Relaxed crystal structures

SrPt2Ge2 (I4/mmm), relaxed in r2SCAN:
{"group": "I4/mmm", "cell": {"a": 4.404, "c": 30.748}, "sites": [["Sr", "2a", 0, 0, 0], ["Sr", "4e", 0, 0, 0.3319], ["Pt", "4e", 0, 0, 0.2097], ["Pt", "8g", 0, 0.5, 0.0844], ["Ge", "4d", 0, 0.5, 0.25], ["Ge", "4e", 0, 0, 0.1267], ["Ge", "4e", 0, 0, 0.4548]]}

SrHg2Ge2 (I4/mmm), relaxed in r2SCAN:
{"group": "I4/mmm", "cell": {"a": 4.768, "c": 10.822}, "sites": [["Sr", "2a", 0, 0, 0], ["Hg", "4d", 0, 0.5, 0.25], ["Ge", "4e", 0, 0, 0.3872]]}

Sr3Mg4Hg2Ge6 (I4/mmm), relaxed in r2SCAN:
{"group": "I4/mmm", "cell": {"a": 4.578, "c": 33.996}, "sites": [["Sr", "2a", 0, 0, 0], ["Sr", "4e", 0, 0, 0.3298], ["Mg", "8g", 0, 0.5, 0.0832], ["Hg", "4d", 0, 0.5, 0.25], ["Ge", "4e", 0, 0, 0.2027], ["Ge", "4e", 0, 0, 0.1285], ["Ge", "4e", 0, 0, 0.4619]]}

Ba3Pd2Ag4Ge6 (I4/mmm), relaxed in r2SCAN:
{"group": "I4/mmm", "cell": {"a": 4.628, "c": 31.388}, "sites": [["Ba", "2a", 0, 0, 0], ["Ba", "4e", 0, 0, 0.3318], ["Ag", "8g", 0, 0.5, 0.0852], ["Pd", "4d", 0, 0.5, 0.25], ["Ge", "4e", 0, 0, 0.2148], ["Ge", "4e", 0, 0, 0.1324], ["Ge", "4e", 0, 0, 0.4596]]}

Ba2Mg10Ge7 (I4/mmm), relaxed in r2SCAN:
{"group": "I4/mmm", "cell": {"a": 4.61, "c": 41.34}, "sites": [["Ba", "4e", 0, 0, 0.106], ["Mg", "8g", 0, 0.5, 0.0383], ["Mg", "8g", 0, 0.5, 0.1735], ["Mg", "4d", 0, 0.5, 0.25], ["Ge", "2a", 0, 0, 0], ["Ge", "4e", 0, 0, 0.4254], ["Ge", "4e", 0, 0, 0.3627], ["Ge", "4e", 0, 0, 0.2118]]}

Ba3Cu2Ag4Ge6 (I4/mmm), relaxed in r2SCAN:
{"group": "I4/mmm", "cell": {"a": 4.554, "c": 31.728}, "sites": [["Ba", "2a", 0, 0, 0], ["Ba", "4e", 0, 0, 0.3289], ["Ag", "8g", 0, 0.5, 0.0856], ["Cu", "4d", 0, 0.5, 0.25], ["Ge", "4e", 0, 0, 0.2127], ["Ge", "4e", 0, 0, 0.1316], ["Ge", "4e", 0, 0, 0.4599]]}

Ba3Mg4Cu2Ge6 (I4/mmm), relaxed in r2SCAN:
{"group": "I4/mmm", "cell": {"a": 4.571, "c": 33.141}, "sites": [["Ba", "2a", 0, 0, 0], ["Ba", "4e", 0, 0, 0.3238], ["Mg", "8g", 0, 0.5, 0.0871], ["Cu", "4d", 0, 0.5, 0.25], ["Ge", "4e", 0, 0, 0.2142], ["Ge", "4e", 0, 0, 0.1341], ["Ge", "4e", 0, 0, 0.4608]]}

Ba3Cu2Cd4Ge6 (I4/mmm), relaxed in r2SCAN:
{"group": "I4/mmm", "cell": {"a": 4.585, "c": 33.206}, "sites": [["Ba", "2a", 0, 0, 0], ["Ba", "4e", 0, 0, 0.3243], ["Cd", "8g", 0, 0.5, 0.0878], ["Cu", "4d", 0, 0.5, 0.25], ["Ge", "4e", 0, 0, 0.215], ["Ge", "4e", 0, 0, 0.1362], ["Ge", "4e", 0, 0, 0.4619]]}
